Relaxed structures: amorphous SiO2/HfO2 with an oxide layer of 50% Al and 50% Sr

Each slab has the added oxide between SiO2 below and HfO2 above. Learned potentials melted, quenched and relaxed it. DFT then relaxed only its middle, for up to 12 steps.

A slab (Al4Hf24O106Si24Sr4), relaxed in r2SCAN:
162
Lattice="10.5 0 0 0 10.5 0 0 0 29" pbc="T T F"
O 0.076 7.246 5.285
O 2.615 6.814 5.461
O 7.717 6.801 5.815
O 3.907 4.44 5.866
O 1.752 9.341 5.927
O 5.443 2.107 5.952
O 6.523 4.466 6.003
Si 1.427 7.761 6.037
O 3.986 0.092 6.112
O 5.176 6.732 6.104
Si 9.23 7.217 6.215
Si 3.738 6.014 6.294
O 6.92 10.473 6.298
Si 5.208 3.607 6.429
O 9.103 8.836 6.4
Si 5.449 0.635 6.631
Si 6.545 5.991 6.571
Si 2.524 10.424 6.859
O 1.488 1.186 7.085
Si 8.323 10.082 7.068
O 9.348 0.839 7.27
O 10.342 3.313 7.299
O 9.539 5.99 7.259
O 1.266 7.563 7.654
Si 0.108 1.765 7.779
O 3.376 6.123 7.879
O 5.057 3.62 8.045
Si 10.142 4.735 8.079
O 6.45 5.825 8.221
O 5.37 0.556 8.251
O 2.964 9.984 8.378
O 7.96 9.428 8.495
Si 2.001 6.512 8.65
O 1.083 5.178 8.69
Si 5.653 4.68 9.109
Si 4.172 0.146 9.257
O 4.735 8.838 9.314
O 0.232 1.677 9.356
O 9.324 4.336 9.436
Si 7.857 8.834 9.992
O 6.491 3.725 10.062
O 4.903 5.935 10.073
O 2.066 7.297 10.069
O 6.867 7.568 10.133
Si 5.245 7.605 10.192
O 0.832 9.749 10.156
O 9.252 8.138 10.411
Si 0.429 0.746 10.657
O 4.237 0.405 10.819
Si 9.764 4.36 11.02
Si 1.523 8.542 10.976
O 7.439 9.911 11.133
O 0.594 3.558 11.446
O 10.08 5.881 11.393
O 9.56 0.827 11.502
O 1.674 1.26 11.522
Si 6.932 3.387 11.579
O 4.988 8.261 11.732
O 7.025 1.809 11.799
Si 9.611 7.351 11.783
O 8.412 3.977 11.851
O 2.672 9.085 11.937
Si 4.165 9.712 12.028
Si 8.053 0.586 12.079
O 3.277 3.22 12.096
O 0.538 8.051 12.192
Si 1.726 2.7 12.322
O 5.819 4.127 12.499
O 8.544 7.455 12.964
Si 4.24 4.085 13.082
O 3.707 5.594 13.221
Sr 6.149 6.681 13.29
O 4.395 10.339 13.431
O 8.197 0.339 13.649
O 1.369 2.53 13.835
Sr 2.15 7.364 14.111
O 4.489 3.66 14.642
O 10.415 6.298 14.704
Al 9.009 7.33 14.701
Sr 0.107 1.087 15.108
O 5.909 9.074 15.145
O 4.853 6.568 15.24
Al 4.418 10.165 15.279
Al 3.87 5.142 15.414
O 9.319 8.933 15.397
Hf 7.373 0.042 15.518
O 5.683 1.012 15.495
Al 0.374 4.828 15.516
O 7.543 6.799 15.496
O 2.817 9.22 15.455
O 9.878 3.406 15.589
O 2.151 4.823 15.588
Hf 5.998 7.629 16.517
O 8.326 1.445 16.656
Sr 5.889 3.053 16.724
O 4.111 4.855 17.203
O 0.833 7.555 17.243
O 4.196 10.159 17.226
O 7.57 9.404 17.323
O 0.583 10.105 17.257
O 7.747 4.325 17.398
O 0.427 4.834 17.361
O 4.111 7.566 17.429
Hf 9.613 8.67 17.445
Hf 2.356 3.699 17.549
Hf 2.531 8.81 17.522
Hf 9.379 3.214 17.568
O 0.882 2.256 17.685
O 3.601 2.271 17.974
O 6.249 6.923 18.418
O 6.147 1.714 18.641
O 9.224 7.01 18.593
Hf 7.595 0.412 18.839
Hf 0.506 0.701 18.941
Hf 4.412 0.682 18.893
Hf 7.642 5.572 18.929
Hf 4.249 6.083 18.865
Hf 0.638 6.164 18.881
O 9.245 1.738 19.075
O 2.408 7.185 19.136
O 2.412 10.12 19.241
O 2.366 4.643 19.279
O 9.497 9.726 19.29
O 9.473 4.525 19.39
O 5.83 4.678 19.439
O 5.93 9.833 19.465
O 0.668 0.519 21.026
O 4.159 0.519 21.026
O 7.665 0.514 21.023
O 0.671 5.766 21.007
O 4.154 5.767 21.008
O 7.665 5.761 21.005
O 0.666 3.237 21.219
O 4.166 3.238 21.219
O 7.666 3.232 21.209
O 0.669 8.491 21.209
O 4.165 8.491 21.209
O 7.666 8.487 21.202
Hf 5.917 4.349 21.493
Hf 9.416 4.348 21.492
Hf 2.416 4.354 21.497
Hf 2.416 9.61 21.506
Hf 5.917 9.605 21.501
Hf 9.418 9.604 21.502
Hf 0.666 1.767 22.613
Hf 4.166 1.768 22.612
Hf 7.666 1.765 22.609
Hf 0.668 7.014 22.593
Hf 4.165 7.016 22.594
Hf 7.667 7.013 22.588
O 2.415 0.472 22.988
O 5.917 0.469 22.979
O 9.416 0.467 22.981
O 2.416 2.917 23.032
O 5.919 2.914 23.031
O 9.413 2.912 23.03
O 2.415 5.722 22.972
O 5.915 5.72 22.959
O 9.418 5.717 22.96
O 2.417 8.164 23.025
O 5.918 8.16 23.02
O 9.415 8.157 23.018

A slab (Al4Hf24O106Si24Sr4), relaxed in r2SCAN:
162
Lattice="10.5 0 0 0 10.5 0 0 0 29" pbc="T T F"
O 3.533 9.895 5.331
O 1.272 0.677 5.42
O 3.287 2.171 5.387
O 3.229 7.18 5.68
O 9.991 2.781 5.774
Si 2.821 0.724 5.934
O 2.45 4.68 5.897
O 9.232 0.253 6.123
O 5.011 3.895 6.074
Si 0.002 1.269 6.181
O 7.404 2.807 6.23
Si 3.462 3.5 6.293
Si 3.416 8.642 6.361
Si 2.376 6.126 6.591
Si 8.826 3.444 6.701
O 8.62 5.064 6.8
O 0.836 6.633 6.753
Si 6.089 3.212 7.078
O 1.993 8.897 7.157
O 7.237 9.408 7.248
O 4.726 8.61 7.294
Si 8.752 9.887 7.422
O 3.221 0.674 7.54
O 6.768 6.92 7.494
O 9.786 8.64 7.595
O 0.48 1.343 7.74
Si 0.744 7.982 7.684
O 5.498 1.942 7.9
O 3.233 3.182 7.893
Si 7.53 5.58 7.916
Si 6.188 8.374 7.912
O 6.457 4.384 8.129
O 3.021 6.167 8.106
O 9.069 2.975 8.243
Si 3.953 1.817 8.442
O 8.807 0.345 8.742
Si 9.789 1.639 8.8
O 1.124 7.603 9.229
O 8.377 5.839 9.288
Si 2.484 6.7 9.549
O 5.989 8.56 9.567
O 3.946 1.772 10.007
O 3.645 7.577 10.207
O 10.207 1.768 10.323
O 2.105 5.497 10.525
Si 8.734 5.325 10.789
Si 4.823 8.51 10.784
O 8.713 3.757 10.987
O 4.063 9.947 11.038
O 10.178 5.917 11.258
Si 4.026 1.013 11.418
O 7.693 1.471 11.361
Si 9.104 2.272 11.432
O 7.623 6.023 11.729
Sr 9.142 8.475 11.754
Si 1.163 5.417 11.868
O 2.758 1.608 12.221
O 1.172 3.795 12.202
O 5.298 1.361 12.323
O 5.273 8.015 12.256
Si 6.839 0.939 12.645
O 7.122 9.85 12.665
O 9.732 1.954 12.825
O 1.601 6.374 13.041
Si 2.048 2.765 13.108
O 0.059 9.547 13.181
Si 7.553 5.909 13.392
Al 6.362 8.564 13.61
Al 0.017 0.678 13.666
O 7.788 7.499 13.74
O 8.933 5.085 13.757
O 3.015 3.778 13.982
O 6.278 5.266 14.034
O 7.128 1.546 14.107
O 1.317 1.813 14.24
Sr 3.146 7.803 14.232
O 0.609 4.38 15.065
O 5.373 8.709 15.053
O 9.76 0.723 15.245
Si 9.479 4.669 15.227
Si 2.239 4.428 15.283
Al 7.969 0.825 15.518
Sr 5.91 3.487 15.492
Sr 9.964 8.508 15.517
O 8.902 3.22 15.708
O 7.753 9.608 15.675
O 2.885 5.794 15.819
O 2.022 9.145 15.998
O 9.193 5.919 16.198
Hf 0.384 2.171 16.26
O 2.352 3.218 16.364
Al 6.418 8.902 16.517
O 7.067 1.648 16.806
O 6.649 7.352 17.343
O 1.627 1.125 17.526
O 10.303 3.649 17.647
Hf 2.826 9.693 17.629
O 9.63 1.139 17.677
O 4.588 4.256 17.708
O 4.13 8.031 17.726
O 4.133 0.913 17.788
O 7.363 4.462 17.815
Hf 3.23 6.137 17.873
O 9.392 8.001 17.862
Hf 8.312 2.669 18.001
Hf 8.248 6.35 17.995
O 6.33 9.686 18.201
Hf 3.016 2.686 18.27
O 1.642 7.177 18.282
O 2.212 4.62 18.709
O 1.512 9.641 19.139
Hf 5.554 0.789 19.215
Hf 5.582 7.899 19.217
Hf 0.293 0.822 19.306
Hf 5.842 4.385 19.305
Hf 0.18 8.027 19.327
O 6.808 2.469 19.368
Hf 0.431 4.201 19.428
O 9.762 6.02 19.643
O 4.353 6.166 19.648
O 6.888 6.245 19.595
O 1.575 2.441 19.679
O 4.364 2.642 19.799
O 9.498 2.639 19.84
O 4.449 9.62 19.859
O 9.593 9.726 19.896
O 5.507 0.875 21.449
O 5.508 4.372 21.45
O 5.509 7.874 21.446
O 0.258 0.865 21.463
O 0.26 4.367 21.466
O 0.26 7.869 21.466
O 2.98 0.869 21.645
O 2.982 4.372 21.648
O 2.979 7.872 21.643
O 8.232 0.878 21.656
O 8.234 4.375 21.654
O 8.236 7.877 21.655
Hf 4.099 2.621 21.93
Hf 4.098 6.124 21.93
Hf 4.098 9.622 21.928
Hf 9.35 9.627 21.949
Hf 9.35 2.625 21.95
Hf 9.351 6.125 21.95
Hf 1.518 0.868 23.043
Hf 6.759 0.877 23.038
Hf 1.52 4.369 23.045
Hf 6.76 4.376 23.037
Hf 1.518 7.87 23.045
Hf 6.76 7.877 23.035
O 0.228 2.619 23.419
O 5.469 2.628 23.406
O 0.223 6.117 23.423
O 5.467 6.129 23.404
O 0.223 9.625 23.422
O 5.468 9.626 23.402
O 2.67 2.618 23.462
O 7.91 2.628 23.472
O 2.666 6.123 23.462
O 7.908 6.127 23.467
O 2.667 9.617 23.462
O 7.908 9.628 23.468

A slab (Al4Hf24O106Si24Sr4), relaxed in r2SCAN:
162
Lattice="10.5 0 0 0 10.5 0 0 0 29" pbc="T T F"
O 6.418 1.572 5.411
O 6.151 4.342 5.437
O 4.098 6.416 5.412
O 1.29 6.825 5.457
O 8.534 3.008 5.584
O 9.166 7.465 5.557
O 7.341 9.453 5.718
O 0.769 2.7 5.983
Si 6.956 3.012 5.981
O 10.021 4.987 6.046
Si 5.498 5.743 6.045
O 6.619 6.899 5.988
O 4.811 10.078 5.976
Si 6.309 0.128 6.17
Si 10.364 6.546 6.187
Si 2.75 7.057 6.151
Si 7.791 7.989 6.271
O 2.642 0.963 6.441
Si 9.867 3.431 6.392
O 2.774 8.665 6.382
Si 3.431 10.082 6.805
Si 2.055 2.389 6.939
O 3.116 3.634 6.96
O 2.64 6.227 7.545
O 6.863 2.955 7.614
O 5.06 5.32 7.551
O 6.517 0.387 7.755
O 10.346 6.828 7.798
Si 3.524 4.917 7.904
O 8.091 8.083 7.879
O 9.66 3.035 7.966
O 3.594 10.123 8.411
O 1.585 2.335 8.498
Si 6.589 1.735 8.641
Si 9.029 7.041 8.718
O 10.383 0.293 8.78
Si 0.034 1.953 8.941
O 8.13 5.674 8.892
O 5.088 2.028 9.279
O 3.357 4.775 9.496
O 9.734 8.138 9.776
O 7.586 1.656 9.874
Si 0.054 9.552 9.916
Si 3.333 9.586 9.918
O 1.708 9.285 10.082
O 4.47 8.448 10.236
O 10.264 2.196 10.537
Si 7.695 5.509 10.493
O 6.57 6.663 10.629
Si 4.369 1.797 10.713
O 3.748 0.325 10.91
O 7.117 4.041 10.905
Si 2.62 4.372 10.858
O 1.024 4.66 10.929
O 3.095 2.765 11.016
Si 7.172 2.465 11.226
O 9.859 10.214 11.24
O 9.071 5.725 11.312
Si 5.564 7.782 11.296
Si 9.771 1.249 11.814
O 5.659 2.034 11.764
Si 10.429 5.233 12.118
O 6.512 8.82 12.118
O 8.247 1.837 12.261
O 3.134 4.886 12.279
O 4.693 7.066 12.38
O 0.588 6.516 12.873
O 0.132 1.202 13.136
O 10.168 4.061 13.161
Sr 1.8 2.82 13.28
Al 3.882 5.997 13.349
Si 6.787 8.689 13.769
O 7.987 9.698 14.109
Sr 6.505 1.17 14.312
O 6.938 7.165 14.307
O 2.967 7.103 14.438
Al 1.296 6.434 14.462
O 5.425 9.322 14.48
Sr 10.393 9.68 14.495
O 4.695 5.041 14.559
O 2.765 10.1 14.774
O 3.454 2.437 15.03
O 1.684 4.767 14.959
Hf 3.824 8.646 15.527
O 7.625 4.492 15.621
Hf 6.275 5.764 15.588
O 0.468 7.444 15.605
Sr 9.843 3.89 15.832
Hf 3.28 4.274 16.094
O 0.825 0.79 16.182
Hf 2.76 0.98 16.216
O 6.877 1.198 16.563
O 5.293 7.501 16.711
O 5.057 4.761 17.031
O 4.229 10.212 17.129
O 2.441 8.57 17.193
O 2.632 2.826 17.361
O 2.392 5.725 17.411
Hf 0.675 7.478 17.582
O 9.76 2.103 17.685
O 9.898 5.873 17.676
O 10.098 9.362 17.777
Al 0.257 0.629 17.888
Hf 5.927 0.542 18.021
Si 5.879 7.637 18.221
O 5.029 2.332 18.341
O 6.806 8.991 18.341
Al 5.685 3.964 18.423
O 6.851 6.388 18.491
O 1.965 0.572 18.623
O 7.377 3.883 18.807
Hf 3.081 9.264 19.034
Hf 3.141 2.289 19.245
Hf 8.653 5.666 19.179
Hf 8.656 2.37 19.25
O 4.645 7.772 19.326
Hf 8.646 9.446 19.267
O 7.433 0.707 19.379
Hf 2.748 5.576 19.358
O 1.853 7.544 19.415
O 4.325 0.379 19.733
O 9.93 0.536 19.706
O 1.942 3.883 19.684
O 4.499 4.36 19.689
O 9.412 7.575 19.689
O 9.699 4.057 19.819
O 3.332 2.319 21.372
O 8.582 2.319 21.374
O 3.332 5.821 21.372
O 8.582 5.82 21.374
O 3.333 9.319 21.371
O 8.582 9.317 21.373
O 0.61 2.316 21.574
O 5.861 2.318 21.57
O 0.61 5.816 21.572
O 5.861 5.817 21.569
O 0.611 9.316 21.571
O 5.86 9.319 21.568
Hf 4.749 0.569 21.856
Hf 9.999 0.564 21.859
Hf 4.749 4.069 21.855
Hf 9.998 4.065 21.86
Hf 4.748 7.568 21.854
Hf 9.998 7.565 21.859
Hf 2.085 2.316 22.959
Hf 7.335 2.317 22.959
Hf 2.086 5.815 22.959
Hf 7.335 5.817 22.959
Hf 2.087 9.315 22.958
Hf 7.334 9.317 22.958
O 3.382 0.568 23.328
O 8.631 0.566 23.331
O 3.381 4.068 23.327
O 8.63 4.069 23.333
O 3.382 7.568 23.33
O 8.631 7.568 23.333
O 0.94 0.565 23.384
O 6.189 0.569 23.381
O 0.94 4.066 23.387
O 6.19 4.069 23.382
O 0.942 7.566 23.384
O 6.19 7.568 23.381

A slab (Al4Hf24O106Si24Sr4), relaxed in r2SCAN:
162
Lattice="10.5 0 0 0 10.5 0 0 0 29" pbc="T T F"
O 2.559 4.74 5.482
O 4.433 6.752 5.496
O 5.259 4.156 5.552
O 10.474 4.151 5.819
Si 4.066 5.213 5.93
O 2.59 8.597 5.929
O 5.955 1.586 6.037
O 5.133 9.379 5.992
O 7.864 3.404 6.23
O 10.284 9.016 6.207
Si 4.122 8.143 6.335
Si 6.244 3.152 6.416
Si 1.242 4.993 6.434
O 0.971 6.608 6.465
O 7.634 10.082 6.493
Si 1.165 8.214 6.636
Si 6.064 0.06 6.65
Si 9.262 3.897 6.894
Si 8.955 9.348 7.133
O 3.843 5.244 7.529
O 9.126 5.378 7.536
O 8.441 7.936 7.706
O 4.256 7.725 7.933
O 5.896 3.523 7.962
O 1.379 4.453 7.986
O 9.848 2.943 8.109
O 5.434 0.229 8.15
O 1.408 8.662 8.17
O 6.817 6.023 8.31
O 9.446 10.3 8.347
Si 8.358 6.497 8.386
Si 3.867 6.323 8.723
Si 6.134 4.733 9.024
Si 0.545 3.571 9.083
O 2.53 6.579 9.514
Si 1.768 8.003 9.611
Si 5.8 0.026 9.734
O 7.282 0.751 9.72
Si 8.782 0.238 9.761
O 4.884 5.569 9.761
O 1.416 2.449 9.874
O 8.656 6.445 9.969
O 6.947 4.091 10.246
O 0.082 4.69 10.199
O 0.388 7.493 10.249
O 9.647 1.471 10.317
O 5.78 9.055 10.284
O 4.897 1.049 10.675
Si 10.081 6.156 10.665
O 2.669 8.881 10.661
O 8.863 9.538 10.866
Si 0.611 1.564 10.979
O 1.043 0.066 11.348
Si 6.993 4.003 11.867
Sr 5.68 7.401 11.915
Si 2.003 9.464 12.058
Si 4.916 1.615 12.183
O 8.476 3.438 12.256
O 9.96 6.277 12.283
O 0.369 2.344 12.37
O 5.955 2.865 12.387
Si 8.649 9.735 12.456
O 6.822 5.376 12.643
O 1.509 8.032 12.724
O 3.506 2.095 12.75
O 8.743 0.795 12.863
O 7.207 9.182 12.934
Si 9.354 2.296 12.972
O 9.687 8.804 13.233
O 5.481 0.533 13.285
Si 0.08 7.46 13.266
O 2.656 10.143 13.35
Al 2.792 1.262 14.125
Si 6.194 9.807 14.09
O 5.281 8.516 14.393
O 9.429 2.718 14.511
Sr 8.699 5.304 14.474
O 0.175 6.821 14.702
O 1.699 2.498 14.906
Sr 5.906 2.431 15.327
Sr 2.131 8.348 15.381
O 6.92 10.441 15.361
Al 0.133 1.859 15.488
O 3.752 1.19 15.61
O 0.54 0.166 15.663
O 7.038 6.616 15.789
O 3.919 6.748 15.819
Al 5.471 7.564 15.974
O 4.202 3.918 16.24
Al 2.815 2.821 16.285
O 7.834 1.962 16.809
O 9.045 4.656 17.004
O 10.304 2.134 17.169
O 5.359 9.116 17.153
O 1.871 4.245 17.301
Hf 7.162 0.166 17.417
Hf 3.621 5.531 17.417
O 1.89 6.826 17.473
O 2.18 9.518 17.499
O 5.47 1.439 17.625
O 2.345 1.705 17.632
Hf 7.505 5.924 17.652
O 5.516 6.57 17.723
O 9.058 10.019 17.745
Hf 0.481 0.214 17.756
Hf 3.839 0.206 17.845
O 9.211 7.099 17.761
Hf 0.258 5.573 17.881
Hf 8.765 2.892 18.295
O 6.935 4.073 18.413
O 3.851 3.886 18.95
O 7.088 9.309 19.05
O 0.064 3.957 19.083
Hf 5.479 8.036 19.145
Hf 2.083 8.067 19.133
Hf 5.51 2.771 19.206
Hf 1.867 2.985 19.192
Hf 8.96 8.483 19.24
O 0.363 9.139 19.221
O 3.857 9.201 19.286
O 7.403 1.632 19.395
O 3.712 6.662 19.44
O 0.546 1.38 19.495
O 7.346 6.845 19.507
O 3.895 1.363 19.558
O 0.504 6.595 19.564
O 2.084 4.923 21.119
O 5.586 4.923 21.119
O 9.087 4.923 21.117
O 2.086 10.172 21.12
O 5.584 10.172 21.12
O 9.088 10.172 21.12
O 2.086 2.197 21.312
O 5.586 2.198 21.314
O 9.083 2.198 21.312
O 2.085 7.449 21.31
O 5.586 7.449 21.314
O 9.085 7.449 21.312
Hf 0.334 1.083 21.602
Hf 3.835 1.083 21.603
Hf 7.334 1.083 21.603
Hf 0.334 6.333 21.601
Hf 3.835 6.334 21.601
Hf 7.335 6.334 21.601
Hf 2.086 3.669 22.701
Hf 5.586 3.67 22.702
Hf 9.085 3.67 22.702
Hf 2.086 8.919 22.703
Hf 5.586 8.919 22.703
Hf 9.087 8.919 22.703
O 0.335 2.522 23.125
O 3.835 2.522 23.128
O 7.335 2.521 23.13
O 0.334 4.964 23.075
O 3.834 4.963 23.075
O 7.337 4.963 23.075
O 0.336 7.771 23.126
O 3.834 7.771 23.127
O 7.336 7.771 23.129
O 0.336 10.214 23.077
O 3.835 10.213 23.078
O 7.335 10.212 23.077

A slab (Al4Hf24O106Si24Sr4), relaxed in r2SCAN:
162
Lattice="10.5 0 0 0 10.5 0 0 0 29" pbc="T T F"
O 8.712 0.802 5.35
O 3.571 0.845 5.517
O 0.924 1.578 5.465
O 3.072 6.178 5.506
O 9.361 3.34 5.592
O 2.744 3.464 5.606
O 6.132 10.405 5.748
O 8.337 8.736 5.792
Si 9.87 1.815 5.93
O 0.664 5.128 5.913
Si 2.43 1.911 6.034
O 8.807 6.131 6.002
O 4.128 8.732 5.976
Si 7.721 10.218 6.094
Si 2.249 4.91 6.154
Si 9.651 4.77 6.336
Si 4.583 10.281 6.275
Si 3.612 7.319 6.562
Si 8.448 7.494 6.832
O 4.711 6.505 7.441
O 9.931 1.533 7.534
O 7.008 7.413 7.526
O 2.352 7.602 7.572
O 2.51 1.845 7.661
O 7.852 10.403 7.706
O 2.392 4.998 7.779
O 4.439 0.126 7.878
O 9.295 4.494 7.909
O 9.434 7.773 8.11
O 7.606 2.42 8.202
O 6.715 4.896 8.29
Si 6.062 6.389 8.301
Si 8.604 1.15 8.387
Si 2.115 6.365 8.611
Si 3.667 1.329 8.68
Si 7.96 3.932 8.661
O 0.6 6.063 9.007
O 4.771 2.489 9.056
Si 9.98 7.118 9.486
O 5.915 6.914 9.81
O 8.833 1.047 9.929
O 3.024 6.784 9.886
O 3.046 0.555 10.005
O 8.672 6.418 10.148
O 8.23 3.915 10.272
Si 4.21 3.194 10.488
O 2.571 2.931 10.582
O 4.36 4.768 10.601
O 0.263 7.81 10.711
O 0.604 1.016 11.03
Si 2.102 1.437 11.035
Si 8.52 5.197 11.222
Si 3.481 5.995 11.225
Si 9.49 0.817 11.38
Si 6.228 6.894 11.382
O 9.159 9.74 11.552
O 4.825 2.607 11.888
O 7.062 5.594 11.946
O 6.869 8.289 11.854
O 4.679 6.868 12
O 9.8 5.096 12.19
O 2.231 5.869 12.186
Sr 3.575 9.169 12.227
O 2.71 1.175 12.538
O 9.091 1.809 12.532
Hf 0.422 6.963 12.519
Si 8.285 8.843 12.561
O 1.289 8.773 13.011
Si 4.137 1.757 13.13
O 9.104 7.566 13.056
O 5.063 0.434 13.243
O 7.831 9.823 13.704
Sr 10.236 3.211 13.981
Al 6.488 0.159 14.214
O 3.944 2.639 14.459
Sr 6.279 3.999 14.594
Si 1.692 8.532 14.586
O 3.29 8.662 14.564
O 1.133 6.967 14.698
O 6.749 1.627 15.219
O 8.572 4.499 15.201
O 1.659 4.494 15.467
O 1.296 1.584 15.619
O 6.148 9.79 15.724
O 0.946 9.311 15.759
Hf 2.583 2.964 16.141
O 5.289 5.546 16.096
Al 1.386 6.074 16.206
Sr 4.788 7.886 16.199
Si 6.521 0.66 16.536
Al 1.172 0.21 16.709
Hf 8.621 5.003 17.019
O 10.39 6.112 17.194
O 2.651 6.747 17.275
O 7.848 0.496 17.431
O 5.194 0.975 17.39
O 6.838 3.883 17.553
O 3.762 3.581 17.737
O 2.612 0.142 17.819
O 1.296 3.078 17.821
O 7.821 6.75 17.788
Hf 5.176 5.019 17.97
O 0.051 0.414 18.148
O 9.227 3.419 18.146
O 5.062 7.053 18.582
Al 10.438 2.178 18.672
Hf 10.33 6.84 19.12
Hf 4.964 0.312 19.204
Hf 2.959 7.072 19.24
O 1.224 8.376 19.34
O 6.456 9.308 19.321
Hf 8.163 10.456 19.295
Hf 7.56 3.315 19.422
Hf 2.477 3.516 19.402
O 1.373 5.635 19.463
Hf 6.974 7.145 19.489
Hf 1.753 10.395 19.545
O 6.569 1.542 19.617
O 6.487 5.131 19.674
O 3.791 5.191 19.823
O 8.997 8.605 19.797
O 3.689 9.117 19.835
O 3.768 1.778 19.909
O 9.068 1.763 19.907
O 9.065 5.532 19.908
O 1.183 1.888 19.955
O 2.557 0.07 21.527
O 7.809 0.065 21.526
O 2.558 3.558 21.518
O 7.812 3.576 21.517
O 2.563 7.047 21.524
O 7.815 7.075 21.516
O 5.081 0.068 21.721
O 10.336 0.066 21.732
O 5.086 3.567 21.705
O 10.334 3.569 21.719
O 5.088 7.063 21.707
O 10.342 7.07 21.716
Hf 3.966 1.818 22.008
Hf 9.223 1.819 22.01
Hf 3.966 5.313 22.002
Hf 9.222 5.322 22.003
Hf 3.974 8.813 22.005
Hf 9.222 8.816 22.015
Hf 1.307 0.065 23.115
Hf 6.554 0.069 23.106
Hf 1.306 3.565 23.107
Hf 6.551 3.571 23.098
Hf 1.306 7.061 23.109
Hf 6.556 7.067 23.098
O 0.155 1.819 23.54
O 2.596 1.818 23.484
O 5.404 1.824 23.531
O 7.842 1.825 23.472
O 0.153 5.319 23.536
O 2.596 5.304 23.478
O 5.401 5.318 23.527
O 7.843 5.326 23.469
O 0.158 8.811 23.545
O 2.598 8.809 23.472
O 5.407 8.815 23.529
O 7.846 8.818 23.481

A slab (Al4Hf24O106Si24Sr4), relaxed in r2SCAN:
162
Lattice="10.5 0 0 0 10.5 0 0 0 29" pbc="T T F"
O 4.519 5.859 5.344
O 4.384 8.617 5.446
O 6.736 7.377 5.484
O 4.951 3.143 5.679
O 8.844 5.83 5.822
O 5.227 0.574 5.881
Si 5.155 7.275 5.867
O 8.979 3.137 6.021
O 2.621 10.382 6.133
O 0.638 4.596 6.278
Si 4.517 4.554 6.335
Si 8.043 7.101 6.418
Si 4.161 9.939 6.353
O 8.569 0.456 6.527
Si 9.541 4.578 6.537
O 9.036 8.365 6.48
O 1.422 2.11 6.588
Si 5.426 1.963 6.696
Si 8.461 1.982 7.043
O 3.075 4.313 7.029
Si 1.624 3.633 7.143
Si 1.598 0.597 7.169
O 6.899 2.22 7.262
Si 9.264 9.726 7.317
O 5.689 4.797 7.442
O 0.322 10.137 7.362
O 5.017 7.252 7.494
O 7.51 6.721 7.916
O 4.508 1.939 8.05
O 4.37 9.854 7.992
O 9.303 4.631 8.171
Si 6.006 6.187 8.215
O 9.339 2.092 8.424
O 2.257 0.732 8.647
O 1.1 3.578 8.696
Si 3.866 0.668 8.834
O 8.564 9.489 8.784
Si 10.008 3.449 9.056
O 5.957 5.984 9.819
O 4.052 8.151 10.123
Sr 6.284 8.912 10.121
O 4.64 0.665 10.264
Sr 10.355 10.453 10.271
O 9.686 3.662 10.599
O 3.791 3.037 10.972
O 2.244 9.906 11.008
O 1.577 4.618 11.081
Si 2.956 8.429 11.209
O 1.645 7.453 11.34
Si 5.586 5.746 11.414
O 1.023 1.552 11.616
Si 4.515 1.706 11.56
O 4.006 5.498 11.631
Si 2.99 4.238 11.724
Si 0.058 4.555 11.66
O 9.987 6.069 11.728
O 9.854 8.788 11.968
O 5.992 2.009 12.131
O 5.959 7.181 12.077
O 6.41 4.573 12.168
Si 0.255 7.439 12.2
Si 2.027 0.518 12.252
O 3.544 1.033 12.64
O 3.687 8.518 12.681
O 0.043 3.888 13.114
Si 6.424 3.249 13.166
Si 5.155 8.07 13.247
O 2.709 3.907 13.29
O 6.112 9.381 13.282
O 1.475 10.136 13.468
O 0.512 7.54 13.81
O 7.834 3 13.875
O 8.756 0.357 13.959
Si 1.295 3.643 14.114
Hf 10.216 9.416 14.102
O 5.263 3.295 14.311
Al 7.268 9.936 14.429
O 4.8 7.32 14.583
O 1.261 2.171 14.736
O 8.277 8.517 14.945
Al 8.297 1.774 15.042
O 1.325 4.868 15.173
Sr 2.688 8.692 15.325
O 6.783 0.844 15.394
Sr 3.944 5.254 15.41
O 0.509 9.97 15.809
O 3.919 0.521 15.994
Hf 5.185 2.059 16.003
O 8.836 6.03 16.214
Si 8.215 7.574 16.294
Hf 0.857 1.305 16.501
O 9.331 1.823 16.497
O 6.724 7.268 16.748
O 6.788 3.479 16.759
Hf 0.334 5.267 16.893
O 1.223 7.062 16.853
O 0.997 3.293 17.108
O 4.112 3.483 17.094
Al 7.723 4.923 17.241
O 3.955 6.688 17.445
O 9.079 8.371 17.396
Al 3.968 0.047 17.717
O 2.572 9.301 17.85
O 9.207 4.26 17.933
O 5.392 9.358 17.899
O 2.372 1.341 18.01
O 5.496 1.429 18.015
O 6.465 5.387 18.484
Hf 5.575 7.318 18.456
O 0.022 0.467 18.564
O 1.608 5.289 18.599
Hf 2.322 7.227 18.554
Hf 9.184 2.292 18.682
Hf 2.199 3.357 18.722
Hf 5.69 3.478 18.651
O 7.988 0.48 18.885
Hf 9.21 9.367 19.027
Hf 6.065 10.446 19.44
Hf 1.922 10.38 19.459
O 3.945 0.111 19.596
O 0.455 2.822 19.624
O 7.433 2.904 19.556
O 3.974 7.853 19.645
O 0.65 8.58 19.556
O 7.286 8.565 19.558
O 3.985 3.236 19.658
O 2.222 1.488 21.218
O 5.714 1.486 21.219
O 9.209 1.486 21.22
O 2.218 6.744 21.193
O 5.711 6.739 21.197
O 9.21 6.741 21.194
O 2.218 4.014 21.403
O 5.714 4.012 21.413
O 9.214 4.011 21.408
O 2.22 9.271 21.391
O 5.723 9.269 21.394
O 9.218 9.269 21.392
Hf 0.467 2.9 21.7
Hf 3.965 2.896 21.705
Hf 7.463 2.898 21.706
Hf 0.469 8.154 21.671
Hf 3.97 8.152 21.673
Hf 7.469 8.151 21.675
Hf 2.221 0.23 22.795
Hf 5.721 0.23 22.798
Hf 9.219 0.23 22.797
Hf 2.217 5.492 22.782
Hf 5.714 5.492 22.789
Hf 9.216 5.492 22.784
O 0.465 6.784 23.143
O 0.468 1.525 23.17
O 3.967 1.524 23.179
O 7.463 1.526 23.18
O 0.468 4.344 23.218
O 3.962 4.342 23.225
O 7.466 4.345 23.224
O 3.963 6.784 23.15
O 7.463 6.784 23.152
O 0.47 9.582 23.209
O 3.972 9.58 23.209
O 7.473 9.581 23.214
